Relaxed surfaces of La3As2Te (C2/m)

Miller indices refer to the conventional cell with roughly a = 7.7 Å, b = 13.4 Å, c = 7.7 Å, beta = 109.5°. A slab's termination, or an adsorbate's site, needn't be the most stable one. Unless it was free, the lattice is the bulk crystal's, which may come from another functional.

A (10-1) slab (16 As, 24 La and 8 Te atoms), relaxed in r2SCAN:
48
Lattice="8.9181 0 0 0 13.3265 0 0 0 25.3005" pbc="T T F"
Te 8.917 2.221 7.698
Te 8.917 11.105 7.698
As 4.45 2.265 7.934
As 4.45 11.061 7.934
La 2.304 4.549 7.959
As 0.025 6.663 7.995
As 4.455 6.663 7.983
La 2.304 8.777 7.959
La 2.396 0 8.116
La 6.508 0 8.082
La 6.63 4.531 8.14
La 6.63 8.796 8.14
La 4.519 2.146 10.99
La 4.519 11.18 10.99
As 2.211 0 11.056
As 6.68 0 11.056
La 8.837 2.141 11.132
As 6.681 4.396 11.099
Te 2.219 4.451 11.079
La 8.744 6.663 11.104
Te 2.219 8.876 11.079
As 6.681 8.931 11.099
La 8.837 11.186 11.132
La 4.618 6.663 11.161
La 2.036 0 14.14
La 6.829 0 14.197
Te 4.435 2.213 14.222
As 8.892 2.267 14.202
La 6.736 4.523 14.168
As 4.443 6.663 14.244
As 8.892 6.663 14.244
La 6.736 8.804 14.168
Te 4.435 11.114 14.222
As 8.892 11.059 14.202
La 2.135 4.517 14.311
La 2.135 8.809 14.311
La 0.024 2.132 17.161
La 0.147 6.663 17.218
La 4.258 6.663 17.185
La 0.024 11.194 17.161
As 2.199 0 17.317
As 6.629 0 17.306
La 4.35 2.114 17.342
La 4.35 11.212 17.342
As 2.204 4.398 17.367
As 2.204 8.929 17.367
Te 6.655 4.442 17.603
Te 6.655 8.884 17.603

A (131) slab (16 As, 24 La and 8 Te atoms), relaxed in r2SCAN:
48
Lattice="9.9595 0 0 4.0084 11.9333 0 0 0 25.3006" pbc="T T F"
Te 3.512 5.476 7.71
Te 11.486 9.453 7.699
As 7.495 7.449 7.936
As 5.496 11.463 7.939
La 8.503 0.631 7.954
As 5.519 1.508 7.984
As 9.489 3.472 7.977
La 6.606 4.409 7.961
La 2.497 2.388 8.14
La 10.321 6.389 8.124
La 4.67 8.537 8.115
La 8.415 10.514 8.102
La 7.514 7.573 10.989
La 5.609 11.393 11.006
Te 8.474 0.495 11.071
La 5.344 1.427 11.096
As 2.502 2.495 11.098
La 9.621 3.547 11.141
Te 6.485 4.479 11.079
La 3.398 5.52 11.138
As 10.446 6.473 11.082
As 4.499 8.454 11.063
La 11.454 9.338 11.133
As 8.529 10.435 11.077
As 5.439 1.499 14.224
La 2.514 2.596 14.167
As 9.469 3.479 14.238
As 3.522 5.46 14.219
La 10.57 6.413 14.163
Te 7.483 7.454 14.221
La 4.347 8.386 14.159
As 11.466 9.438 14.202
La 8.624 10.506 14.204
Te 5.494 11.438 14.23
La 8.359 0.54 14.295
La 6.454 4.36 14.312
La 5.553 1.419 17.199
La 9.298 3.396 17.185
La 3.647 5.544 17.177
La 11.471 9.545 17.161
La 7.362 7.524 17.34
As 4.479 8.461 17.323
As 8.449 10.425 17.317
La 5.465 11.302 17.346
As 8.472 0.471 17.362
As 6.473 4.484 17.365
Te 2.482 2.48 17.601
Te 10.456 6.457 17.59
